Relaxed structures from a DFT study of these cases:
- an N dangling bond (backed by two Si) with added F near the interface of Si3N4 on Si(001)
- an N dangling bond (backed by two Si) near the interface of Si3N4 on Si(001)

They can include metastable forms and reference structures, such as a clean host or a free molecule. Learned potentials proposed many of the starting structures, and made any amorphous part.

A periodic cell (FH17N72Si163), relaxed in HSE06:
253
Lattice="11.5491 0 0 0 11.5491 0 0.5542 0.4135 28.1478" pbc="T T T"
H 7.198 2.601 0.05
Si 6.562 8.956 0.043
N 6.886 3.58 0.087
N 11.438 5.001 0.113
N 6.512 10.645 0.11
H 0.09 5.986 0.227
N 4.044 3.937 0.482
N 4.138 0.225 0.574
F 7.365 6.499 0.717
Si 9.7 0.432 0.81
Si 9.692 8.461 0.944
Si 9.959 4.535 0.989
Si 2.486 3.459 1.154
Si 2.534 11.521 1.239
Si 5.636 3.825 1.257
Si 2.775 7.73 1.362
Si 5.624 11.42 1.411
Si 5.159 7.851 1.566
Si 9.966 2.348 2.221
Si 2.1 5.656 2.361
Si 9.755 6.379 2.371
Si 9.622 10.182 2.484
Si 5.98 1.918 2.586
Si 5.808 5.82 2.589
Si 2.143 9.648 2.594
Si 2.259 1.803 2.713
Si 5.701 9.691 2.936
Si 8.029 2.157 3.73
Si 0.158 6.047 3.711
Si 0.193 2.143 3.799
Si 7.852 6.045 3.787
Si 0.081 9.882 3.781
Si 3.901 5.77 3.937
Si 7.815 9.842 3.957
Si 4.135 1.929 4.067
Si 3.825 9.738 4.23
Si 0.166 4.104 5.122
Si 7.915 4.074 5.127
Si 0.154 7.922 5.149
Si 0.151 0.221 5.206
Si 7.885 0.265 5.23
Si 4.023 3.916 5.328
Si 3.929 7.708 5.339
Si 7.843 7.882 5.251
Si 3.993 0.122 5.508
Si 9.813 4.054 6.528
Si 9.796 0.178 6.612
Si 2.041 4.022 6.583
Si 6.006 4.027 6.57
Si 5.919 7.837 6.607
Si 2.002 7.851 6.629
Si 9.799 7.86 6.563
Si 1.999 0.202 6.7
Si 6.005 0.184 6.691
Si 9.799 2.149 7.928
Si 9.802 5.948 7.944
Si 2.022 2.148 8.004
Si 5.966 2.144 7.989
Si 2.042 5.931 7.969
Si 5.957 5.93 7.966
Si 2.053 9.769 7.988
Si 5.963 9.754 7.982
Si 9.796 9.767 7.961
Si 7.898 2.15 9.326
Si 3.997 2.152 9.303
Si 7.877 5.948 9.319
Si 11.7 5.932 9.346
Si 3.999 5.956 9.291
Si 7.875 9.738 9.348
Si 4.01 9.773 9.312
Si 11.67 2.148 9.363
Si 11.704 9.746 9.364
Si 4.009 0.183 10.601
Si 7.883 0.182 10.61
Si 11.705 0.174 10.638
Si 3.991 4.07 10.686
Si 7.873 4.067 10.722
Si 4.008 7.845 10.704
Si 7.864 7.818 10.747
Si 11.706 4.062 10.75
Si 11.718 7.817 10.755
Si 5.942 0.222 11.927
Si 2.097 0.203 11.961
Si 5.908 4.086 12.048
Si 9.789 11.671 11.976
Si 2.105 4.08 12.1
Si 9.789 4.074 12.099
Si 2.113 7.83 12.126
Si 5.911 7.827 12.106
Si 9.788 7.784 12.115
Si 5.879 2.126 13.315
Si 9.803 2.06 13.271
Si 2.069 9.855 13.332
Si 5.974 9.87 13.281
Si 2.143 2.102 13.353
Si 9.79 9.758 13.361
Si 2.137 5.931 13.604
Si 5.878 5.912 13.565
Si 9.798 5.92 13.6
Si 7.851 2.022 14.53
Si 11.727 2.024 14.593
Si 4.043 10.019 14.572
Si 7.858 9.74 14.684
Si 11.705 9.778 14.716
Si 4.023 2.191 14.79
Si 7.809 5.847 14.927
Si 11.761 5.926 14.99
Si 4.023 5.922 15.117
Si 7.851 11.725 15.925
Si 4.121 8.219 15.973
Si 11.646 11.726 16.019
Si 4.016 0.278 16.125
Si 7.869 3.74 16.079
Si 11.725 3.791 16.096
Si 7.774 7.871 16.152
Si 11.844 7.981 16.248
Si 4 3.804 16.569
H 9.622 9.808 17.116
Si 9.69 0.68 17.278
Si 9.805 3.15 17.277
Si 9.748 8.319 17.304
Si 2.361 8.684 17.398
Si 6.031 11.705 17.387
Si 1.997 11.788 17.396
Si 5.907 8.535 17.465
Si 6.175 3.215 17.644
Si 1.82 3.309 17.73
N 6.082 10.137 18.173
N 2.117 10.249 18.256
N 1.64 1.643 18.472
N 6.278 1.555 18.454
N 2.776 7.439 18.55
N 5.655 7.384 18.741
H 6.379 6.676 18.801
N 9.821 3.996 18.862
N 6.66 4.336 18.938
N 1.355 4.528 18.936
H 11.593 7.194 18.89
H 6.817 10.1 18.887
N 4.032 5.104 19.432
Si 4.183 6.838 19.411
N 11.148 9.886 19.432
Si 9.947 11.152 19.39
Si 1.364 7.337 19.539
Si 9.839 8.715 19.61
Si 8.241 4.068 19.656
Si 11.347 4.246 19.747
Si 1.259 10.151 19.789
Si 0.802 1.367 20.037
N 8.773 10.076 20.116
N 10.693 0.869 20.205
Si 6.427 1.699 20.211
Si 5.386 4.31 20.187
Si 2.488 4.9 20.261
H 10.075 1.647 20.404
N 7.842 2.624 20.597
N 0.525 2.925 20.644
N 1.643 8.733 20.551
N 5.124 2.716 20.705
N 1.756 6.334 20.815
N 1.612 11.539 20.8
H 4.015 10.252 20.876
N 9.315 7.763 20.981
H 6.148 8.681 21.032
N 8.413 5.05 21.069
N 4.165 7.175 21.185
N 10.967 5.063 21.257
N 6.009 0.575 21.501
Si 2.587 7.723 21.53
H 6.543 5.799 21.592
Si 8.37 9.22 21.592
N 5.802 5.116 21.657
Si 9.614 6.152 21.672
N 6.644 9.237 21.724
N 3.116 4.386 21.81
N 4.009 10.407 21.884
Si 11.271 3.486 22.029
Si 8.328 3.587 21.971
Si 4.905 1.801 22.156
Si 4.306 5.71 22.211
Si 2.67 11.48 22.225
Si 5.72 10.585 22.285
N 3.192 1.581 22.357
N 9.807 2.767 22.353
H 11.612 8.727 22.47
Si 2.532 3.115 22.826
H 11.037 11.538 22.799
N 11.32 7.947 23.046
N 2.423 8.074 23.117
N 0.85 3.055 23.198
N 8.984 9.539 23.219
N 9.292 6.418 23.404
N 8.021 3.799 23.679
N 5.456 2.036 23.815
Si 9.829 8.087 23.82
N 2.103 10.841 23.793
N 10.9 11.513 23.807
N 8.237 0.943 23.85
Si 9.134 2.401 23.875
N 4.253 5.941 23.924
Si 1.119 7.426 23.94
N 6.066 10.827 23.995
N 1.387 5.788 24.112
H 4.441 7.933 24.237
Si 9.236 11.075 24.176
Si 2.673 9.255 24.309
Si 6.603 0.882 24.441
N 3.099 3.525 24.373
H 0.632 5.267 24.544
Si 8.415 5.31 24.452
N 4.305 8.831 24.689
Si 12.031 2.741 24.818
Si 2.857 5.198 24.751
Si 0.807 11.537 24.767
N 7.073 6.279 24.904
N 10.323 2.495 25.027
Si 5.518 5.624 25.036
Si 4.48 2.785 25.072
N 1.407 8.447 25.319
Si 5.562 9.781 25.28
N 1.32 1.478 25.521
N 10.102 8.411 25.539
N 5.249 4.13 25.802
N 8.8 10.835 25.842
N 11.974 4.066 25.902
N 9.137 4.827 25.968
N 11.892 10.722 26.144
N 6.581 1.008 26.182
Si 10.338 3.678 26.22
N 3.937 1.725 26.316
N 6.974 8.851 26.262
Si 11.659 9.046 26.25
Si 6.785 7.104 26.414
Si 8.822 9.225 26.356
N 2.839 5.33 26.493
N 4.745 10.581 26.512
N 5.233 6.505 26.598
Si 2.32 1.706 26.939
Si 5.047 0.625 27.004
H 4.034 10.039 26.98
Si 7.997 11.928 27.031
Si 4.459 5.049 27.085
Si 1.442 4.559 27.162
N 8.045 6.594 27.481
H 10.231 3.19 27.596
Si 8.675 5.007 27.635
Si 11.989 11.069 27.824
N 9.024 1.308 27.916
N 2.08 3.171 27.941
N 11.592 9.248 28.016
N 2.026 11.882 27.998
H 2.946 8.319 28.08
N 8.836 9.07 28.051

A periodic cell (FH18N72Si163, charge -1), relaxed in r2SCAN:
254
Lattice="11.5491 0 0 0 11.5491 0 0.5542 0.4135 28.1478" pbc="T T T"
N 6.886 3.539 0.028
Si 6.578 8.943 0.046
N 11.429 5.041 0.111
H 0.081 6.027 0.231
N 6.579 10.628 0.151
N 4.053 3.922 0.464
N 4.162 0.193 0.601
Si 9.717 0.469 0.8
Si 9.956 4.559 1.009
Si 9.733 8.473 0.977
Si 2.496 3.464 1.155
Si 5.658 3.793 1.207
Si 2.828 7.723 1.336
Si 2.553 11.513 1.262
Si 5.656 11.399 1.428
Si 5.224 7.832 1.554
Si 9.987 2.369 2.232
Si 2.139 5.663 2.35
Si 9.792 6.397 2.394
Si 5.894 5.803 2.509
Si 9.639 10.21 2.491
Si 6.006 1.912 2.574
Si 2.168 9.629 2.592
Si 2.283 1.809 2.717
Si 5.724 9.668 2.947
Si 8.046 2.16 3.728
Si 0.201 6.057 3.714
Si 0.215 2.143 3.8
Si 7.883 6.049 3.773
Si 0.103 9.879 3.778
Si 3.978 5.77 3.894
Si 7.835 9.844 3.961
Si 4.163 1.93 4.061
Si 3.846 9.73 4.232
Si 0.189 4.107 5.117
Si 7.933 4.077 5.118
Si 0.173 0.22 5.203
Si 7.899 0.268 5.23
Si 0.176 7.924 5.154
Si 7.859 7.881 5.247
Si 4.053 3.925 5.306
Si 3.956 7.695 5.327
Si 4.012 0.122 5.499
Si 9.831 4.056 6.519
Si 9.813 0.177 6.605
Si 2.068 4.028 6.567
Si 6.025 4.03 6.564
Si 2.028 7.846 6.622
Si 5.936 7.836 6.605
Si 9.813 7.855 6.558
Si 2.019 0.2 6.694
Si 6.018 0.184 6.689
Si 9.811 2.149 7.919
Si 9.812 5.944 7.938
Si 5.978 2.146 7.983
Si 2.039 2.152 7.989
Si 2.055 5.928 7.961
Si 5.969 5.929 7.963
Si 2.072 9.766 7.979
Si 5.975 9.754 7.978
Si 9.807 9.765 7.953
Si 7.909 2.148 9.319
Si 11.685 2.149 9.349
Si 4.008 2.153 9.296
Si 7.887 5.945 9.314
Si 11.711 5.927 9.335
Si 4.008 5.954 9.286
Si 7.885 9.737 9.343
Si 4.022 9.773 9.308
Si 11.717 9.743 9.351
Si 4.015 0.183 10.595
Si 7.888 0.182 10.604
Si 11.712 0.173 10.623
Si 3.994 4.069 10.68
Si 7.877 4.065 10.717
Si 11.711 4.06 10.74
Si 4.012 7.844 10.697
Si 7.87 7.816 10.739
Si 11.723 7.813 10.74
Si 5.946 0.222 11.922
Si 2.099 0.201 11.952
Si 5.908 4.084 12.042
Si 9.796 11.67 11.964
Si 2.105 4.078 12.094
Si 9.794 4.071 12.089
Si 2.111 7.827 12.114
Si 5.913 7.825 12.097
Si 9.796 7.779 12.103
Si 2.14 2.099 13.346
Si 5.876 2.127 13.311
Si 9.805 2.058 13.262
Si 2.058 9.849 13.32
Si 9.791 9.753 13.347
Si 5.968 9.865 13.271
Si 2.134 5.931 13.596
Si 5.873 5.912 13.557
Si 9.798 5.917 13.59
Si 7.852 2.021 14.518
Si 11.725 2.021 14.59
Si 4.029 10.011 14.555
Si 7.857 9.73 14.666
Si 11.696 9.78 14.713
Si 4.015 2.197 14.785
Si 7.805 5.841 14.912
Si 11.758 5.925 14.983
Si 4.015 5.924 15.111
Si 7.843 11.714 15.901
Si 4.101 8.22 15.968
Si 11.621 11.727 16.022
Si 3.988 0.269 16.096
Si 7.87 3.741 16.066
Si 11.726 3.791 16.089
Si 7.761 7.86 16.137
Si 11.823 7.978 16.243
Si 3.991 3.813 16.569
H 9.593 9.775 17.128
Si 9.66 0.685 17.284
Si 9.807 3.177 17.279
Si 9.725 8.287 17.311
Si 6.004 11.696 17.34
Si 2.34 8.684 17.395
Si 1.978 11.79 17.392
Si 5.894 8.527 17.453
Si 6.166 3.222 17.619
Si 1.809 3.316 17.738
N 6.056 10.135 18.149
N 2.092 10.251 18.252
N 6.237 1.546 18.374
N 1.632 1.645 18.468
N 2.75 7.442 18.544
N 5.642 7.382 18.729
N 9.841 4.069 18.831
H 6.361 6.663 18.795
N 6.653 4.348 18.906
H 11.571 7.175 18.896
H 6.773 10.107 18.885
N 1.337 4.523 18.95
N 4.002 5.114 19.408
Si 4.166 6.843 19.403
N 11.117 9.862 19.424
Si 9.913 11.129 19.384
Si 1.337 7.335 19.544
Si 8.247 4.03 19.63
Si 9.806 8.684 19.624
Si 11.33 4.253 19.772
Si 1.226 10.149 19.791
Si 0.778 1.362 20.035
Si 6.464 1.684 20.138
Si 5.365 4.301 20.14
N 8.742 10.053 20.119
N 10.673 0.856 20.165
H 10.024 1.625 20.323
Si 2.473 4.905 20.261
N 7.973 2.508 20.364
N 1.616 8.736 20.549
N 5.109 2.686 20.601
N 0.486 2.91 20.65
N 1.725 6.335 20.822
N 1.583 11.532 20.803
H 4.016 10.254 20.892
N 9.272 7.725 20.989
N 8.362 4.955 21.102
H 6.121 8.648 21.056
N 4.134 7.205 21.168
N 10.919 5.026 21.299
N 6.008 0.553 21.453
Si 2.561 7.736 21.531
N 5.749 5.158 21.577
H 6.593 5.71 21.593
Si 8.343 9.206 21.607
Si 9.544 6.095 21.699
N 6.621 9.209 21.744
N 3.103 4.396 21.806
N 4 10.411 21.901
Si 8.242 3.448 21.981
Si 11.194 3.413 22.043
Si 4.928 1.811 22.117
Si 4.3 5.735 22.194
Si 2.669 11.501 22.22
N 3.178 1.606 22.294
Si 5.724 10.588 22.284
N 9.76 2.614 22.359
F 6.795 2.882 22.425
H 11.652 8.846 22.521
Si 2.506 3.116 22.809
H 11.021 11.602 22.827
N 11.348 8.042 23.058
N 2.436 8.098 23.119
N 0.816 3.031 23.207
N 8.976 9.574 23.226
N 9.32 6.487 23.426
N 8.29 3.925 23.786
Si 9.848 8.134 23.812
N 2.114 10.863 23.808
N 10.9 11.531 23.837
N 8.226 0.986 23.947
N 5.3 1.876 23.882
N 4.264 5.941 23.911
Si 1.126 7.456 23.939
Si 9.161 2.449 23.958
N 6.11 10.794 24.005
N 1.391 5.813 24.083
H 4.451 7.925 24.249
Si 9.226 11.114 24.2
Si 2.693 9.271 24.315
N 3.069 3.526 24.367
Si 6.578 0.869 24.479
H 0.624 5.279 24.476
Si 8.515 5.39 24.541
Si 2.854 5.207 24.736
N 4.318 8.822 24.708
Si 12.03 2.756 24.848
Si 0.816 11.556 24.785
N 7.099 6.293 24.933
Si 5.548 5.618 25.015
N 10.338 2.504 25.129
Si 4.43 2.762 25.08
N 1.434 8.451 25.339
Si 5.58 9.768 25.287
N 1.326 1.492 25.554
N 10.12 8.416 25.554
N 5.247 4.112 25.771
N 12.002 4.107 25.898
N 8.823 10.839 25.883
N 9.23 4.975 26.096
N 6.571 0.997 26.227
N 11.911 10.726 26.16
Si 10.369 3.75 26.274
N 7.001 8.833 26.312
Si 11.683 9.049 26.262
N 3.921 1.756 26.39
Si 8.841 9.225 26.365
N 2.845 5.332 26.485
Si 6.793 7.061 26.473
N 4.756 10.581 26.52
N 5.222 6.494 26.576
Si 5.031 0.632 27.023
Si 2.303 1.726 26.978
H 4.028 10.037 26.962
Si 8.006 11.939 27.049
Si 4.469 5.039 27.059
Si 1.445 4.594 27.166
H 10.348 3.288 27.665
Si 8.623 5.104 27.727
N 7.792 6.587 27.75
Si 12.003 11.08 27.836
N 9.03 1.345 27.92
N 2.05 3.197 27.971
N 11.62 9.253 28.038
N 2.033 11.891 28.032
H 7.781 2.985 28.114
H 8.398 7.323 28.105
H 2.995 8.321 28.055
N 8.864 8.996 28.078

A periodic cell (FH18N72Si163, net moment 1 μB), relaxed in r2SCAN:
254
Lattice="11.5491 0 0 0 11.5491 0 0.5542 0.4135 28.1478" pbc="T T T"
N 6.903 3.515 0.031
Si 6.573 8.909 0.014
N 11.456 5.014 0.112
H 0.106 6 0.238
N 6.596 10.603 0.15
N 4.059 3.879 0.438
N 4.18 0.177 0.6
Si 9.74 0.434 0.812
Si 9.975 4.527 0.979
Si 9.73 8.458 0.956
Si 2.525 3.431 1.117
Si 5.647 3.776 1.179
Si 2.822 7.716 1.308
Si 2.57 11.5 1.253
Si 5.673 11.371 1.427
Si 5.211 7.799 1.495
Si 9.989 2.351 2.24
Si 2.146 5.652 2.331
Si 9.784 6.375 2.374
Si 5.892 5.789 2.477
Si 9.637 10.177 2.5
Si 6.01 1.902 2.566
Si 2.167 9.611 2.589
Si 2.284 1.804 2.71
Si 5.724 9.619 2.929
Si 8.044 2.153 3.727
Si 0.203 6.041 3.689
Si 0.223 2.134 3.798
Si 7.876 6.041 3.753
Si 0.104 9.873 3.772
Si 3.983 5.763 3.873
Si 4.166 1.924 4.049
Si 7.82 9.839 3.958
Si 3.849 9.729 4.219
Si 0.188 4.106 5.114
Si 7.931 4.077 5.112
Si 0.171 7.913 5.143
Si 0.17 0.214 5.204
Si 7.897 0.264 5.229
Si 7.858 7.872 5.24
Si 4.051 3.924 5.297
Si 3.96 7.685 5.315
Si 4.011 0.115 5.493
Si 9.83 4.057 6.513
Si 9.81 0.177 6.603
Si 2.069 4.029 6.562
Si 6.023 4.03 6.557
Si 2.027 7.846 6.607
Si 5.935 7.835 6.597
Si 9.811 7.853 6.551
Si 2.019 0.199 6.689
Si 6.015 0.184 6.685
Si 9.807 2.151 7.916
Si 9.809 5.947 7.936
Si 9.805 9.767 7.95
Si 5.972 2.147 7.977
Si 2.036 2.152 7.984
Si 2.054 5.932 7.957
Si 5.962 5.929 7.959
Si 2.07 9.766 7.973
Si 5.971 9.754 7.972
Si 4.003 2.159 9.292
Si 7.903 2.155 9.313
Si 11.682 2.155 9.345
Si 11.707 5.939 9.335
Si 4.003 5.962 9.284
Si 7.883 5.952 9.31
Si 7.882 9.741 9.337
Si 11.714 9.746 9.348
Si 4.018 9.775 9.304
Si 4.009 0.189 10.59
Si 7.881 0.188 10.596
Si 11.711 0.18 10.62
Si 3.986 4.075 10.676
Si 7.868 4.07 10.71
Si 11.707 4.067 10.737
Si 7.863 7.824 10.736
Si 11.719 7.825 10.746
Si 4.006 7.851 10.697
Si 5.94 0.232 11.917
Si 2.096 0.213 11.953
Si 5.901 4.096 12.036
Si 9.789 11.68 11.955
Si 2.099 4.09 12.095
Si 9.786 4.084 12.084
Si 2.11 7.84 12.122
Si 5.908 7.835 12.096
Si 9.785 7.794 12.107
Si 2.134 2.113 13.348
Si 5.868 2.138 13.304
Si 9.797 2.069 13.252
Si 9.776 9.775 13.347
Si 2.059 9.867 13.329
Si 5.964 9.878 13.268
Si 2.125 5.942 13.601
Si 5.866 5.922 13.555
Si 9.784 5.928 13.59
Si 7.843 2.04 14.513
Si 11.713 2.037 14.589
Si 4.037 10.032 14.568
Si 7.842 9.756 14.676
Si 11.685 9.799 14.706
Si 4.014 2.214 14.788
Si 7.79 5.857 14.919
Si 11.744 5.94 14.984
Si 4.012 5.936 15.114
Si 7.825 11.747 15.911
Si 4.091 8.231 15.97
Si 11.615 11.743 16.02
Si 4.003 0.296 16.112
Si 7.861 3.751 16.071
Si 11.707 3.805 16.09
Si 7.741 7.881 16.14
Si 11.797 8.001 16.234
Si 3.993 3.826 16.577
H 9.558 9.806 17.12
Si 9.65 0.699 17.282
Si 9.79 3.175 17.286
Si 9.701 8.322 17.309
Si 2.317 8.699 17.379
Si 6.011 11.734 17.397
Si 1.983 11.803 17.386
Si 5.878 8.558 17.457
Si 6.176 3.217 17.647
Si 1.804 3.329 17.722
N 6.068 10.163 18.157
N 2.088 10.265 18.244
N 6.241 1.568 18.48
N 1.642 1.657 18.46
N 2.713 7.442 18.511
N 5.597 7.443 18.735
H 11.527 7.151 18.844
N 9.813 4.012 18.876
N 6.683 4.315 18.929
N 1.321 4.537 18.923
H 6.752 10.118 18.921
H 6.401 7.005 19.171
N 3.982 5.131 19.394
Si 4.132 6.879 19.394
N 11.099 9.907 19.388
Si 9.9 11.166 19.392
Si 1.292 7.318 19.493
Si 9.803 8.717 19.623
Si 8.236 4.046 19.687
Si 11.336 4.247 19.77
Si 1.207 10.166 19.772
Si 0.805 1.375 20.031
Si 5.385 4.407 20.141
N 10.69 0.89 20.155
Si 6.451 1.721 20.248
N 8.747 10.079 20.153
Si 2.462 4.912 20.255
H 10.071 1.662 20.375
N 1.515 8.725 20.511
N 7.926 2.559 20.592
N 0.553 2.929 20.649
N 5.246 2.832 20.813
N 1.672 6.33 20.786
N 1.598 11.542 20.797
H 4.013 10.215 20.896
N 9.278 7.734 20.985
N 8.406 4.97 21.146
N 4.031 7.303 21.124
H 6.075 8.596 21.145
N 10.942 5.026 21.302
N 5.767 5.572 21.304
N 6.011 0.588 21.523
Si 2.455 7.747 21.504
Si 8.335 9.197 21.616
H 6.671 5.476 21.731
Si 9.589 6.125 21.715
N 6.612 9.221 21.744
N 3.126 4.452 21.802
N 4.004 10.426 21.895
Si 8.448 3.475 22.003
Si 11.303 3.445 22.053
Si 4.303 5.869 22.149
Si 4.937 1.831 22.203
Si 2.68 11.514 22.22
N 3.21 1.623 22.324
Si 5.712 10.584 22.309
N 9.897 2.606 22.369
H 11.582 8.752 22.499
Si 2.573 3.167 22.822
H 11.05 11.515 22.815
N 11.303 7.947 23.049
N 2.378 8.113 23.09
N 0.893 3.057 23.219
N 8.972 9.516 23.241
F 5.956 4.343 23.363
N 9.28 6.414 23.446
N 8.24 3.762 23.727
Si 9.824 8.068 23.843
N 2.128 10.866 23.799
N 10.917 11.481 23.824
N 8.261 0.916 23.892
N 5.431 1.946 23.891
Si 9.232 2.333 23.929
N 4.25 6.045 23.897
Si 1.109 7.438 23.945
N 6.092 10.787 24.021
N 1.403 5.804 24.097
Si 9.249 11.043 24.195
Si 2.691 9.263 24.292
N 3.145 3.564 24.373
H 4.402 7.841 24.377
Si 6.619 0.842 24.483
H 0.659 5.272 24.541
Si 8.469 5.287 24.536
Si 5.645 5.287 24.619
Si 2.898 5.261 24.743
N 4.306 8.812 24.689
Si 0.532 2.749 24.843
Si 0.831 11.54 24.782
N 7.043 6.168 24.975
N 10.388 2.448 25.106
Si 4.48 2.785 25.124
N 1.42 8.456 25.32
Si 5.585 9.72 25.296
N 1.367 1.476 25.534
N 10.124 8.381 25.56
N 5.24 4.165 25.826
N 12.008 4.087 25.9
N 8.834 10.801 25.873
N 9.203 4.836 26.048
N 6.614 0.98 26.225
N 11.911 10.724 26.161
Si 10.389 3.672 26.273
N 7.009 8.782 26.279
Si 11.681 9.043 26.26
Si 8.823 9.18 26.349
N 3.959 1.715 26.365
N 2.854 5.37 26.482
Si 6.716 6.982 26.494
N 4.799 10.545 26.546
Si 5.07 0.601 27.02
Si 2.338 1.706 26.959
N 5.187 6.662 26.956
H 4.062 10.009 26.985
Si 1.478 4.59 27.148
Si 4.505 5.167 27.067
Si 8.035 11.901 27.05
H 10.375 3.224 27.668
Si 8.636 5.064 27.692
N 7.884 6.566 27.672
Si 12.025 11.063 27.839
N 9.066 1.304 27.917
N 2.079 3.178 27.934
H 8.488 7.302 28.015
H 2.949 8.341 28.047
N 11.626 9.241 28.034
N 2.055 11.877 28.02
H 7.778 2.957 28.103
N 8.866 8.988 28.065
